Relaxed structures from a DFT study of a Si vacancy near the interface of SiO2 on the polar faces of 4H-SiC

They can include metastable forms and reference structures, such as a clean host or a free molecule. Learned potentials proposed many of the starting structures, and made any amorphous part.

A periodic cell (C91H8O63Si119, charge -3, net moment 1 μB), relaxed in r2SCAN:
281
Lattice="11.0972 0 0 -0.4268 11.089 0 -0.8096 0.6209 25.9901" pbc="T T T"
C 4.053 4.608 0.516
C 3.162 7.599 0.641
C 4.927 1.607 0.654
C 6.155 6.83 0.713
C 8.268 8.996 0.708
C 10.84 0.077 0.771
C 7.955 1.018 0.75
C 1.881 2.355 0.769
C 10.003 3.03 0.791
C 7.024 3.863 0.797
C 0.966 5.269 0.752
C 9.174 6.036 0.835
C 0.173 8.253 0.819
C 5.297 9.784 0.786
C 2.306 10.533 0.769
Si 2.751 5.824 1.202
Si 3.621 2.869 1.254
Si 5.729 5.099 1.33
Si 7.027 10.289 1.297
Si 1.442 0.638 1.401
Si 6.587 2.149 1.376
Si 0.594 3.54 1.415
Si 8.728 4.287 1.418
Si 7.846 7.29 1.384
Si 4.874 8.053 1.358
Si 1.882 8.788 1.364
Si 9.973 9.466 1.4
Si 4.027 11.012 1.373
Si 9.634 1.339 1.519
Si -0.236 6.551 1.471
C 2.742 5.806 3.137
C 3.606 2.862 3.174
C 5.724 5.079 3.221
C 4.866 8.037 3.227
C 1.893 8.765 3.24
C 7.024 10.266 3.198
C 4.027 10.999 3.244
C 1.46 0.626 3.271
C 9.583 1.354 3.349
C 6.585 2.115 3.252
C 0.601 3.579 3.284
C 8.727 4.318 3.288
C -0.237 6.533 3.314
C 7.866 7.277 3.259
C 9.988 9.48 3.274
Si 2.324 4.092 3.838
Si 4.436 6.307 3.839
Si 6.168 0.384 3.869
Si 3.173 1.136 3.867
Si 0.198 1.857 3.92
Si 8.289 2.598 3.934
Si 5.3 3.349 3.852
Si 10.428 4.81 3.947
Si 7.438 5.554 3.91
Si 1.482 7.029 3.883
Si 9.57 7.76 3.935
Si 6.579 8.529 3.862
Si 3.594 9.266 3.881
Si 0.609 9.985 3.898
Si 8.709 10.712 3.91
C 5.299 3.336 5.747
C 2.334 4.083 5.741
C 4.44 6.3 5.737
C 6.58 8.509 5.743
C 6.157 0.361 5.753
C 3.174 1.127 5.765
C 0.193 1.849 5.795
C 8.291 2.603 5.818
C 10.422 4.804 5.827
C 7.441 5.546 5.803
C 1.475 7.026 5.76
C 9.571 7.752 5.804
C 3.59 9.255 5.769
C 0.606 9.98 5.787
C 8.711 10.696 5.781
Si 1.469 0.619 6.406
Si 9.569 1.332 6.381
Si 6.57 2.082 6.373
Si 3.601 2.851 6.388
Si 0.631 3.587 6.391
Si 5.719 5.074 6.373
Si 2.745 5.808 6.402
Si 4.878 8.022 6.39
Si 1.887 8.743 6.414
Si 9.994 9.465 6.423
Si 7.003 10.214 6.406
Si 4.023 10.973 6.392
Si 8.725 4.345 6.523
Si -0.245 6.53 6.495
Si 7.866 7.273 6.482
C 9.589 1.271 8.242
C 6.522 2.035 8.243
C 5.709 5.068 8.243
C 1.473 0.623 8.296
C 3.601 2.843 8.288
C 0.648 3.575 8.258
C 2.762 5.785 8.3
C -0.144 6.541 8.291
C 7.781 7.336 8.276
C 4.844 8.016 8.284
C 1.881 8.768 8.306
C 10.001 9.46 8.3
C 7.004 10.241 8.297
C 4.012 10.966 8.289
C 8.681 4.123 8.402
Si 10.075 2.96 8.804
Si 6.901 3.753 8.789
Si 7.86 0.861 8.881
Si 4.847 1.589 8.917
Si 1.902 2.36 8.914
Si 4.027 4.577 8.91
Si 1.008 5.339 8.907
Si 6.197 6.811 8.881
Si 3.16 7.528 8.912
Si 0.158 8.185 8.904
Si 8.277 8.934 8.896
Si 5.3 9.734 8.908
Si 2.317 10.471 8.91
Si -0.662 11.169 8.891
Si 8.739 4.385 10.309
C 6.96 3.83 10.644
C 10.058 3.068 10.671
C 7.877 0.9 10.794
C 4.865 1.629 10.848
C 1.904 2.391 10.828
C 4.034 4.595 10.828
C 1.053 5.325 10.847
C 6.152 6.82 10.805
C 3.181 7.555 10.837
C 0.165 8.253 10.823
C 8.298 8.999 10.818
C 5.303 9.77 10.829
C 2.317 10.503 10.811
C -0.665 11.241 10.788
C 9.092 5.83 11.299
Si 1.467 0.662 11.398
Si 9.595 1.416 11.375
Si 6.599 2.16 11.369
Si 0.593 3.612 11.426
Si 5.775 5.084 11.36
Si 7.857 7.269 11.44
Si 1.878 8.778 11.42
Si 10.005 9.52 11.395
Si 7.023 10.258 11.42
Si 3.598 2.893 11.478
Si 2.761 5.833 11.453
Si -0.252 6.525 11.458
Si 4.895 8.051 11.459
Si 4.016 10.988 11.465
C 8.863 4.844 12.556
C 1.479 0.708 13.27
C 9.589 1.529 13.343
C 6.647 2.25 13.29
C 5.83 5.121 13.252
C 1.896 8.84 13.31
C 10.015 9.613 13.28
C 7.02 10.338 13.326
C 0.573 3.664 13.399
C 2.801 5.889 13.377
C -0.22 6.621 13.392
C 7.874 7.377 13.363
C 4.921 8.096 13.43
C 4.036 11.026 13.404
C 3.598 2.948 13.463
Si 8.392 3.023 13.556
Si 7.64 5.55 13.74
Si 10.24 4.895 13.793
Si 6.196 0.505 13.922
Si 5.375 3.456 13.92
Si 4.57 6.332 13.912
Si 1.472 7.13 13.941
Si 9.602 7.88 13.885
Si 0.621 10.079 13.885
Si 8.724 10.857 13.9
Si 3.168 1.183 13.956
Si 0.222 1.921 13.959
Si 2.257 4.226 14.029
Si 6.649 8.61 14.001
Si 3.57 9.265 14.031
C 8.71 4.38 14.897
H 1.372 7.22 15.392
O 9.53 8.038 15.524
O 0.673 10.237 15.545
O 6.08 0.554 15.551
O 2.949 1.069 15.599
O 0.402 1.682 15.641
O 5.557 3.637 15.57
O 4.806 6.179 15.555
O 8.74 10.629 15.553
O 2.003 4.504 15.667
O 6.972 8.694 15.65
O 3.345 9.001 15.669
H 8.634 4.2 15.965
Si 8.487 9.124 16.137
Si 1.52 0.581 16.206
Si 5.21 4.918 16.491
Si 6.219 0.83 17.114
H 10.373 1.745 17.052
Si 2.432 5.151 17.09
O 2.494 6.767 17.139
Si 3.092 8.281 17.106
O 7.441 1.86 17.337
O 3.91 4.564 17.397
O 6.298 5.291 17.631
O 4.882 1.53 17.73
O 8.773 9.075 17.713
O 1.643 0.445 17.818
O 4.553 8.229 17.79
O 6.065 10.483 17.84
O 10.015 1.572 17.938
O 2.091 9.126 18.071
O 1.53 4.614 18.329
Si 8.617 2.206 18.385
O 8.751 3.831 18.502
Si 5.593 9.133 18.607
O 8.97 6.552 18.683
Si 8.411 8.064 18.916
Si 1.487 10.361 18.93
O 6.798 8.131 19.01
Si 4.563 2.265 19.141
Si 5.896 5.083 19.223
O 2.998 2.635 19.301
O 5.49 3.536 19.432
Si 8.72 5.14 19.461
Si 1.889 3.744 19.66
H 4.85 5.993 19.681
O 0.088 10.051 19.674
O 8.18 1.507 19.782
O 4.886 9.606 19.968
O 7.241 5.29 20.104
O 2.531 10.712 20.144
O 0.523 3.045 20.187
O 4.993 1.204 20.273
O 9.051 8.64 20.27
O 9.807 4.92 20.632
Si 4.081 10.809 20.662
Si -0.994 9.727 20.835
O 2.437 4.689 20.886
Si 8.674 1.207 21.291
Si -0.518 3.65 21.293
O 9.27 11.032 21.31
O 9.523 2.524 21.726
O 1.042 6.721 21.763
O -0.245 9.032 22.088
O 7.351 0.96 22.207
Si 1.659 5.279 22.195
O 4.53 10.704 22.209
O 0.414 4.246 22.492
Si 0.18 7.644 22.788
Si 5.63 11.54 23.087
O 9.956 6.792 23.221
O 2.538 5.527 23.518
O 5.215 1.579 23.838
O 8.859 4.435 24.091
O 1.136 7.914 24.059
O 4.064 3.68 24.213
O 9.747 2 24.319
O 5.074 5.967 24.314
O 3.928 8.157 24.281
O 6.657 8.232 24.279
O 2.379 10.095 24.337
O 8.7 10.351 24.327
O 6.168 10.638 24.289
O -0.008 11.218 24.338
O 2.618 1.551 24.364
Si 9.586 5.86 24.499
Si 3.671 5.159 24.642
Si 4.059 2.19 24.777
Si 5.314 7.486 24.849
Si 2.439 8.545 24.801
Si 7.31 9.647 24.857
Si 1.491 11.294 24.929
Si 9.624 11.598 24.912
Si 8.792 3.103 25.066
O 7.434 2.131 25.326
O -0.094 5.663 25.297
O 8.526 6.73 25.366
H 0.985 2.994 25.665
H 6.254 4.472 25.694
H -0.661 8.819 25.715
H 4.454 10.416 25.684

A periodic cell (C91H8O63Si119, charge +2), relaxed in HSE06:
281
Lattice="11.0972 0 0 -0.4268 11.089 0 -0.8096 0.6209 25.9901" pbc="T T T"
C 4.049 4.617 0.528
C 4.922 1.613 0.667
C 0.96 5.281 0.746
C 6.146 6.843 0.726
C 3.16 7.605 0.651
C 8.264 9.008 0.72
C 10.842 0.093 0.785
C 7.954 1.025 0.752
C 1.874 2.364 0.786
C 10.003 3.031 0.816
C 7.021 3.869 0.804
C 9.176 6.046 0.828
C 0.174 8.265 0.833
C 5.297 9.795 0.801
C 2.307 10.538 0.782
Si 3.618 2.88 1.241
Si 2.741 5.835 1.185
Si 5.726 5.111 1.307
Si 4.869 8.065 1.347
Si 7.025 10.301 1.281
Si 1.449 0.641 1.39
Si 6.584 2.152 1.36
Si 0.593 3.562 1.404
Si 8.727 4.298 1.402
Si 7.844 7.299 1.36
Si 1.887 8.795 1.361
Si 9.972 9.479 1.382
Si 4.023 11.021 1.37
Si 9.625 1.342 1.509
Si -0.236 6.56 1.457
C 3.608 2.88 3.176
C 5.72 5.093 3.224
C 2.735 5.827 3.151
C 4.874 8.05 3.243
C 7.025 10.281 3.211
C 1.46 0.65 3.275
C 6.582 2.125 3.254
C 0.602 3.595 3.295
C 8.722 4.332 3.288
C -0.237 6.544 3.321
C 7.87 7.291 3.257
C 1.895 8.778 3.26
C 9.993 9.501 3.271
C 4.023 11.011 3.255
C 9.592 1.366 3.351
Si 5.297 3.365 3.843
Si 2.331 4.109 3.826
Si 4.433 6.322 3.832
Si 6.16 0.397 3.859
Si 3.177 1.159 3.856
Si 0.203 1.875 3.923
Si 8.285 2.607 3.885
Si 10.42 4.823 3.913
Si 7.433 5.569 3.867
Si 1.475 7.048 3.876
Si 9.573 7.788 3.887
Si 6.592 8.538 3.854
Si 3.599 9.282 3.874
Si 0.613 10.008 3.882
Si 8.717 10.725 3.895
C 5.304 3.361 5.75
C 2.33 4.112 5.742
C 4.433 6.325 5.742
C 6.16 0.376 5.754
C 3.181 1.156 5.764
C 0.192 1.883 5.803
C 8.278 2.59 5.782
C 10.401 4.829 5.838
C 7.443 5.567 5.802
C 1.447 7.048 5.799
C 9.581 7.807 5.771
C 6.609 8.515 5.782
C 3.604 9.273 5.775
C 0.621 10.018 5.782
C 8.717 10.73 5.779
Si 5.707 5.096 6.348
Si 1.482 0.658 6.396
Si 9.575 1.362 6.36
Si 6.56 2.095 6.353
Si 3.601 2.878 6.378
Si 0.634 3.614 6.37
Si 8.689 4.291 6.383
Si 2.738 5.83 6.39
Si -0.285 6.576 6.41
Si 7.916 7.293 6.398
Si 4.888 8.04 6.379
Si 1.898 8.78 6.391
Si 10.014 9.529 6.387
Si 7.014 10.246 6.389
Si 4.026 11 6.385
C 9.561 1.366 8.233
C 6.567 2.081 8.235
C 0.618 3.651 8.246
C 5.734 5.115 8.228
C 1.483 0.679 8.288
C 3.607 2.889 8.279
C 2.709 5.847 8.289
C -0.448 6.589 8.343
C 8.072 7.219 8.332
C 4.932 8.034 8.275
C 1.908 8.78 8.282
C 10.023 9.556 8.277
C 7.019 10.246 8.281
C 4.032 11.001 8.284
Si 10.095 3.006 8.835
Si 6.907 3.796 8.792
Si 7.868 0.891 8.911
Si 4.859 1.635 8.939
Si 1.912 2.405 8.929
Si 4.006 4.61 8.923
Si 0.987 5.365 8.948
Si 6.228 6.81 8.92
Si 3.204 7.557 8.926
Si 0.199 8.355 8.927
Si 8.337 9.085 8.928
Si 5.31 9.769 8.927
Si 2.331 10.523 8.92
Si -0.646 11.274 8.906
C 9.281 6.585 8.98
C 9.195 6.236 10.424
C 7.004 3.874 10.612
C 10.05 3.119 10.654
C 7.88 0.937 10.804
C 1.91 2.431 10.82
C 4.044 4.624 10.813
C 1.059 5.359 10.825
C 6.17 6.848 10.786
C 3.199 7.583 10.821
C 0.207 8.335 10.789
C 8.305 9.083 10.793
C 5.313 9.798 10.822
C 2.334 10.546 10.8
C -0.663 11.303 10.785
C 4.884 1.67 10.853
Si 8.748 4.42 10.969
Si 1.48 0.697 11.41
Si 9.582 1.442 11.44
Si 6.614 2.179 11.424
Si 5.776 5.113 11.37
Si -0.229 6.598 11.367
Si 7.875 7.342 11.357
Si 1.915 8.827 11.427
Si 10.023 9.578 11.405
Si 7.016 10.304 11.442
Si 3.606 2.919 11.505
Si 0.613 3.642 11.453
Si 2.778 5.862 11.461
Si 4.902 8.082 11.471
Si 4.029 11.018 11.485
C 8.766 4.441 12.7
C 5.831 5.104 13.233
C -0.286 6.57 13.249
C 7.92 7.302 13.235
C 1.483 0.706 13.255
C 6.636 2.219 13.334
C 1.888 8.825 13.289
C 10.025 9.597 13.255
C 7.026 10.313 13.315
C 9.588 1.494 13.392
C 0.564 3.653 13.382
C 2.792 5.882 13.351
C 4.929 8.079 13.395
C 4.029 11.008 13.397
C 3.59 2.947 13.453
Si 7.647 5.478 13.734
Si 8.369 2.941 13.778
Si 10.203 4.834 13.788
Si 9.605 7.852 13.825
Si 5.362 3.443 13.946
Si 4.569 6.321 13.913
Si 1.427 7.099 13.879
Si 6.674 8.557 13.942
Si 0.628 10.077 13.885
Si 8.732 10.81 13.923
Si 6.18 0.468 13.957
Si 3.167 1.173 13.966
Si 0.231 1.9 13.985
Si 2.249 4.222 14.04
Si 3.566 9.241 14.042
C 8.723 4.437 15.035
H 1.22 7.147 15.321
O 9.551 7.965 15.446
O 4.827 6.176 15.525
O 0.67 10.243 15.519
O 8.742 10.535 15.542
O 6.077 0.507 15.562
O 2.948 1.053 15.586
O 0.428 1.683 15.633
O 5.546 3.656 15.563
O 1.968 4.505 15.64
O 7.016 8.571 15.557
O 3.328 8.957 15.643
H 8.696 4.442 16.121
Si 8.504 9.023 16.117
Si 1.525 0.569 16.225
Si 5.198 4.929 16.509
O 2.444 6.766 17.044
Si 6.225 0.774 17.144
H 10.404 1.817 17.118
Si 2.395 5.152 17.084
Si 3.072 8.263 17.113
O 7.457 1.793 17.325
O 3.875 4.576 17.354
O 6.273 5.294 17.641
O 4.888 1.476 17.738
O 8.769 8.954 17.675
O 4.527 8.203 17.787
O 6.066 10.41 17.814
O 1.216 11.508 17.817
O 10.014 1.551 17.956
O 2.065 9.113 18.046
O 1.513 4.612 18.32
Si 8.607 2.173 18.396
O 8.721 3.796 18.494
Si 5.581 9.088 18.622
O 8.955 6.492 18.695
Si 8.395 7.997 18.925
Si 1.474 10.332 18.939
O 6.784 8.087 19.009
Si 4.55 2.235 19.137
Si 5.882 5.056 19.243
O 2.99 2.628 19.258
O 5.481 3.504 19.392
Si 8.701 5.087 19.477
Si 1.886 3.728 19.647
H 4.828 5.955 19.703
O 0.071 10.03 19.664
O 8.168 1.477 19.788
O 4.883 9.59 19.97
O 7.225 5.246 20.12
O 2.521 10.668 20.145
O 0.53 3.024 20.178
O 4.956 1.187 20.285
O 9.045 8.609 20.252
O 9.786 4.86 20.642
Si 4.066 10.784 20.66
Si 10.088 9.697 20.82
O 2.437 4.671 20.873
Si 8.675 1.174 21.286
Si -0.512 3.606 21.287
O 9.246 10.985 21.316
O 9.548 2.468 21.739
O 1.056 6.704 21.775
O -0.253 9.011 22.079
O 7.355 0.943 22.222
Si 1.655 5.25 22.175
O 4.523 10.688 22.212
O 0.416 4.221 22.486
Si 0.187 7.634 22.77
Si 5.628 11.523 23.066
O 9.971 6.782 23.237
O 2.532 5.495 23.518
O 5.223 1.552 23.861
O 8.823 4.451 24.147
O 1.129 7.916 24.067
O 9.751 2.016 24.348
O 4.104 3.683 24.258
O 5.075 5.97 24.347
O 3.925 8.16 24.302
O 6.67 8.225 24.318
O 6.161 10.635 24.299
O 2.616 1.567 24.399
O 2.387 10.102 24.368
O 8.707 10.355 24.372
O -0.007 11.226 24.363
Si 9.59 5.865 24.498
Si 3.67 5.161 24.617
Si 4.072 2.184 24.763
Si 5.31 7.495 24.842
Si 2.43 8.545 24.782
Si 7.305 9.656 24.847
Si 1.493 11.303 24.923
Si 9.624 11.611 24.905
Si 8.789 3.105 25.072
O -0.104 5.644 25.329
O 7.442 2.123 25.372
O 8.559 6.752 25.392
H 0.976 3 25.681
H 6.24 4.482 25.7
H -0.65 8.831 25.728
H 4.459 10.424 25.698

A periodic cell (C91H8O63Si119, charge +1, net moment 1 μB), relaxed in HSE06:
281
Lattice="11.0972 0 0 -0.4268 11.089 0 -0.8096 0.6209 25.9901" pbc="T T T"
C 4.048 4.617 0.529
C 4.922 1.613 0.668
C 6.146 6.842 0.728
C 3.159 7.605 0.653
C 8.263 9.008 0.723
C 10.84 0.092 0.788
C 7.953 1.025 0.754
C 1.873 2.364 0.788
C 10.003 3.031 0.818
C 7.021 3.87 0.806
C 0.959 5.281 0.75
C 9.175 6.046 0.831
C 0.173 8.264 0.835
C 5.296 9.796 0.801
C 2.306 10.538 0.783
Si 3.616 2.879 1.248
Si 2.74 5.835 1.193
Si 5.726 5.111 1.315
Si 7.024 10.302 1.288
Si 1.448 0.641 1.397
Si 6.584 2.153 1.366
Si 0.592 3.563 1.413
Si 8.726 4.298 1.411
Si 7.843 7.299 1.369
Si 4.868 8.066 1.353
Si 1.885 8.795 1.367
Si 9.971 9.478 1.391
Si 4.023 11.021 1.375
Si 9.623 1.343 1.515
Si -0.237 6.559 1.466
C 3.607 2.88 3.177
C 5.72 5.093 3.225
C 2.735 5.827 3.152
C 4.873 8.051 3.242
C 7.024 10.282 3.211
C 1.458 0.649 3.277
C 6.581 2.126 3.255
C 0.6 3.595 3.298
C 8.721 4.332 3.29
C -0.239 6.543 3.325
C 7.869 7.291 3.26
C 1.894 8.779 3.259
C 9.991 9.499 3.274
C 4.023 11.012 3.255
C 9.591 1.366 3.353
Si 5.296 3.366 3.849
Si 2.329 4.109 3.833
Si 4.434 6.323 3.837
Si 6.159 0.398 3.864
Si 3.176 1.159 3.861
Si 0.201 1.874 3.93
Si 8.285 2.609 3.895
Si 10.416 4.822 3.929
Si 7.434 5.568 3.881
Si 1.474 7.049 3.884
Si 9.572 7.785 3.903
Si 6.591 8.539 3.862
Si 3.598 9.283 3.879
Si 0.611 10.007 3.889
Si 8.716 10.725 3.903
C 5.302 3.361 5.749
C 2.328 4.113 5.744
C 4.435 6.327 5.741
C 6.159 0.379 5.753
C 3.179 1.157 5.764
C 0.191 1.882 5.804
C 8.278 2.591 5.785
C 10.397 4.826 5.844
C 7.443 5.565 5.804
C 1.452 7.05 5.795
C 9.58 7.8 5.78
C 6.606 8.521 5.778
C 3.603 9.276 5.773
C 0.62 10.017 5.783
C 8.716 10.729 5.781
Si 1.48 0.655 6.402
Si 9.573 1.361 6.366
Si 6.56 2.096 6.358
Si 3.6 2.879 6.382
Si 0.63 3.614 6.377
Si 8.684 4.291 6.42
Si 5.709 5.098 6.354
Si 2.739 5.833 6.394
Si -0.275 6.572 6.434
Si 7.906 7.294 6.421
Si 4.889 8.044 6.383
Si 1.9 8.782 6.4
Si 10.012 9.523 6.399
Si 7.013 10.249 6.399
Si 4.027 11.002 6.39
C 9.561 1.367 8.235
C 6.566 2.088 8.236
C 0.62 3.646 8.249
C 5.732 5.114 8.229
C 1.482 0.678 8.29
C 3.605 2.89 8.279
C 2.714 5.849 8.286
C -0.394 6.618 8.335
C 8.042 7.268 8.324
C 4.931 8.039 8.273
C 1.917 8.795 8.285
C 10.023 9.558 8.277
C 7.018 10.264 8.283
C 4.034 11.008 8.284
Si 10.098 3.003 8.841
Si 6.919 3.803 8.786
Si 7.865 0.894 8.909
Si 4.862 1.639 8.937
Si 1.91 2.404 8.928
Si 4.009 4.613 8.919
Si 0.978 5.377 8.931
Si 6.244 6.816 8.902
Si 3.204 7.564 8.921
Si 0.197 8.331 8.913
Si 8.326 9.06 8.912
Si 5.316 9.774 8.922
Si 2.335 10.523 8.917
Si -0.649 11.265 8.907
C 9.283 6.578 8.969
C 9.189 6.205 10.442
C 7.003 3.865 10.612
C 10.049 3.11 10.657
C 7.88 0.934 10.804
C 1.91 2.429 10.82
C 4.043 4.623 10.81
C 1.052 5.361 10.817
C 6.179 6.846 10.778
C 3.2 7.582 10.818
C 0.207 8.333 10.787
C 8.307 9.079 10.79
C 5.314 9.797 10.82
C 2.335 10.545 10.799
C -0.662 11.3 10.786
C 4.884 1.667 10.852
Si 8.75 4.43 10.964
Si 7.898 7.331 11.348
Si 1.479 0.694 11.405
Si 9.582 1.439 11.435
Si 6.615 2.179 11.418
Si 0.61 3.645 11.442
Si 5.78 5.113 11.357
Si 2.771 5.861 11.448
Si -0.252 6.599 11.359
Si 1.909 8.821 11.418
Si 10.022 9.57 11.395
Si 7.023 10.296 11.434
Si 3.606 2.918 11.497
Si 4.908 8.075 11.459
Si 4.03 11.014 11.479
C 8.762 4.423 12.702
C 5.831 5.099 13.228
C 7.919 7.298 13.238
C 1.483 0.703 13.254
C 6.635 2.212 13.333
C 2.791 5.879 13.344
C -0.283 6.566 13.252
C 1.889 8.82 13.286
C 10.025 9.592 13.253
C 7.026 10.308 13.313
C 9.587 1.488 13.392
C 3.59 2.944 13.448
C 0.563 3.649 13.38
C 4.93 8.075 13.39
C 4.029 11.004 13.395
Si 7.649 5.473 13.727
Si 8.369 2.935 13.778
Si 10.2 4.83 13.782
Si 9.605 7.846 13.821
Si 6.182 0.462 13.949
Si 5.362 3.439 13.936
Si 4.568 6.317 13.901
Si 1.425 7.094 13.873
Si 6.676 8.55 13.936
Si 0.627 10.071 13.878
Si 8.733 10.805 13.916
Si 3.168 1.169 13.958
Si 0.229 1.897 13.978
Si 2.249 4.219 14.029
Si 3.566 9.236 14.03
C 8.723 4.431 15.037
H 1.238 7.147 15.318
O 9.551 7.964 15.447
O 4.819 6.172 15.519
O 0.674 10.237 15.517
O 8.742 10.535 15.54
O 6.078 0.502 15.559
O 2.95 1.053 15.582
O 0.425 1.678 15.632
O 5.541 3.649 15.559
O 1.977 4.5 15.637
O 7.012 8.572 15.558
O 3.333 8.957 15.64
H 8.697 4.443 16.122
Si 8.501 9.021 16.107
Si 1.527 0.566 16.214
Si 5.197 4.925 16.497
Si 6.222 0.774 17.134
H 10.394 1.792 17.095
Si 2.4 5.149 17.075
O 2.448 6.764 17.05
Si 3.073 8.262 17.103
O 7.452 1.794 17.327
O 3.88 4.576 17.358
O 6.273 5.291 17.632
O 4.886 1.476 17.734
O 8.766 8.955 17.67
O 4.526 8.204 17.788
O 6.065 10.415 17.819
O 1.218 11.506 17.81
O 10.015 1.553 17.948
O 2.067 9.108 18.043
O 1.517 4.612 18.316
Si 8.608 2.172 18.39
O 8.721 3.794 18.497
Si 5.581 9.089 18.619
O 8.955 6.492 18.696
Si 8.395 7.999 18.917
Si 1.476 10.331 18.93
O 6.785 8.088 19.008
Si 4.55 2.235 19.131
Si 5.878 5.055 19.23
O 2.99 2.627 19.26
O 5.479 3.504 19.391
Si 8.697 5.087 19.475
Si 1.886 3.731 19.642
H 4.826 5.955 19.692
O 0.076 10.031 19.664
O 8.175 1.476 19.785
O 4.887 9.588 19.972
O 7.219 5.247 20.113
O 2.524 10.668 20.137
O 0.528 3.029 20.173
O 9.047 8.61 20.245
O 4.958 1.187 20.279
O 9.779 4.86 20.644
Si 4.068 10.784 20.656
Si 10.091 9.695 20.816
O 2.436 4.671 20.871
Si 8.677 1.172 21.284
Si -0.513 3.607 21.284
O 9.247 10.982 21.314
O 9.551 2.465 21.738
O 1.053 6.701 21.775
O -0.254 9.006 22.076
O 7.355 0.943 22.217
Si 1.656 5.248 22.176
O 4.522 10.692 22.209
O 0.416 4.219 22.483
Si 0.186 7.631 22.772
Si 5.627 11.526 23.066
O 9.97 6.78 23.239
O 2.532 5.492 23.518
O 5.223 1.555 23.858
O 8.827 4.449 24.146
O 1.131 7.915 24.065
O 9.749 2.015 24.349
O 4.101 3.683 24.256
O 5.072 5.972 24.346
O 3.924 8.161 24.303
O 6.666 8.227 24.318
O 6.162 10.636 24.295
O 2.618 1.564 24.398
O 2.382 10.101 24.367
O 8.705 10.356 24.372
O -0.009 11.229 24.364
Si 9.588 5.864 24.504
Si 3.669 5.16 24.623
Si 4.072 2.185 24.768
Si 5.308 7.495 24.848
Si 2.429 8.546 24.788
Si 7.303 9.657 24.852
Si 1.491 11.303 24.928
Si 9.623 11.611 24.912
Si 8.79 3.105 25.078
O -0.105 5.649 25.331
O 7.441 2.124 25.371
O 8.553 6.749 25.393
H 0.973 3.001 25.684
H 6.242 4.483 25.701
H -0.654 8.828 25.731
H 4.459 10.424 25.698
